Relaxed surfaces of InSn (P4/mmm)

Miller indices refer to the conventional cell with roughly a = 3.5 Å, c = 4.4 Å. A slab's termination, or an adsorbate's site, needn't be the most stable one. Unless it was free, the lattice is the bulk crystal's, which may come from another functional.

A (101) slab (6 In and 6 Sn atoms), relaxed in r2SCAN+rVV10:
12
Lattice="3.5041 0 0 0 5.5235 0 0 0 27.8835" pbc="T T F"
In 0 5.392 7.176
Sn 1.752 2.631 7.381
Sn 1.752 0.627 9.886
In 0 3.426 9.898
Sn 1.752 4.097 12.53
In 0 1.354 12.555
In 0 4.101 15.329
Sn 1.752 1.359 15.354
In 0 2.03 17.985
Sn 1.752 4.829 17.998
Sn 1.752 2.824 20.503
In 0 0.064 20.708

A (111) slab (16 In and 16 Sn atoms), relaxed in r2SCAN+rVV10:
32
Lattice="4.9556 0 0 0 9.8732 0 0 0 31.4845" pbc="T T F"
Sn 0 0.433 7.626
In 2.478 2.463 8.083
In 0 7.252 8.466
Sn 0 4.146 9.161
Sn 2.478 9.228 9.262
In 2.478 6.106 10.18
In 0 1.194 10.566
Sn 2.478 3.094 11.251
Sn 0 7.836 11.639
In 2.478 0.036 12.342
In 0 4.773 12.443
Sn 2.478 6.876 13.372
Sn 0 1.78 13.765
In 2.478 3.84 14.463
In 0 8.5 14.867
Sn 2.478 0.738 15.452
Sn 0 5.328 16.032
In 2.478 7.44 16.618
In 0 2.227 17.021
Sn 2.478 4.287 17.719
Sn 0 9.064 18.113
In 2.478 1.293 19.041
In 0 6.031 19.143
Sn 2.478 8.104 19.845
Sn 0 2.973 20.233
In 2.478 4.872 20.918
In 0 9.833 21.305
Sn 0 6.712 22.222
Sn 2.478 1.92 22.324
In 2.478 8.687 23.018
In 0 3.603 23.401
Sn 2.478 5.633 23.858

A (112) slab (10 In and 10 Sn atoms), relaxed in r2SCAN+rVV10 with the first 8 atoms held:
20
Lattice="4.9556 0 0 0 6.5413 0 0 0 28.8961" pbc="T T F"
In 2.478 0.91 12.022
Sn 2.478 4.181 12.022
Sn 0 2.303 13.639
In 0 5.574 13.639
Sn 2.478 0.426 15.257
In 2.478 3.697 15.257
In 0 1.82 16.874
Sn 0 5.09 16.874
In 0 5.848 7.29
Sn 0 2.561 7.497
In 2.478 4.262 8.738
Sn 2.478 0.944 8.789
In 0 2.598 10.506
Sn 0 5.812 10.486
In 2.478 0.132 18.39
Sn 2.478 3.459 18.41
Sn 0 1.786 20.107
In 0 5.009 20.159
Sn 2.478 0.168 21.399
In 2.478 3.423 21.606

A (001) slab (4 In and 4 Sn atoms), relaxed in r2SCAN+rVV10 with the first 4 atoms held:
8
Lattice="3.5041 0 0 0 3.5041 0 0 0 29.2841" pbc="T T F"
Sn 1.752 1.752 11.44
In 0 0 13.575
Sn 1.752 1.752 15.71
In 0 0 17.844
Sn 1.752 1.752 7.265
In 0 0 9.302
Sn 1.752 1.752 19.942
In 0 0 22.158

A (102) slab (18 In and 18 Sn atoms), relaxed in r2SCAN+rVV10:
36
Lattice="3.5041 0 0 0 16.4129 0 0 0 30.7484" pbc="T T F"
Sn 1.752 15.382 7.629
In 0 1.786 8.136
In 0 9.945 8.107
Sn 1.752 12.574 8.871
Sn 1.752 4.5 9.1
In 0 7.218 9.624
In 0 15.536 10.141
Sn 1.752 9.927 10.908
Sn 1.752 1.82 10.957
In 0 12.635 11.517
In 0 4.484 11.732
Sn 1.752 7.152 12.469
Sn 1.752 15.438 12.734
In 0 9.682 13.669
In 0 1.585 13.773
Sn 1.752 12.411 14.187
Sn 1.752 4.225 14.373
In 0 6.665 15.374
In 0 14.871 15.374
Sn 1.752 9.104 16.375
Sn 1.752 0.918 16.561
In 0 11.744 16.975
In 0 3.647 17.079
Sn 1.752 14.304 18.015
Sn 1.752 6.177 18.28
In 0 8.845 19.016
In 0 0.694 19.231
Sn 1.752 3.402 19.841
Sn 1.752 11.509 19.792
In 0 14.206 20.607
In 0 6.111 21.125
Sn 1.752 8.829 21.649
Sn 1.752 0.755 21.877
In 0 3.384 22.641
In 0 11.543 22.612
Sn 1.752 14.361 23.12

A (103) slab (12 In and 12 Sn atoms), relaxed in r2SCAN+rVV10 with the first 8 atoms held:
24
Lattice="3.5041 0 0 0 11.3464 0 0 0 28.845" pbc="T T F"
Sn 1.752 4.033 12.445
In 0 9.707 12.445
Sn 1.752 0.787 13.763
In 0 6.46 13.763
In 0 3.214 15.082
Sn 1.752 8.887 15.082
Sn 1.752 5.64 16.4
In 0 11.313 16.4
In 0 10.753 7.171
Sn 1.752 4.894 7.399
In 0 7.644 8.188
Sn 1.752 1.975 8.385
In 0 4.704 9.922
Sn 1.752 10.264 9.855
In 0 1.511 11.03
Sn 1.752 7.268 11.024
Sn 1.752 2.406 17.821
In 0 8.162 17.815
In 0 4.97 18.923
Sn 1.752 10.756 18.99
Sn 1.752 7.699 20.46
In 0 2.03 20.657
Sn 1.752 4.78 21.446
In 0 10.267 21.674
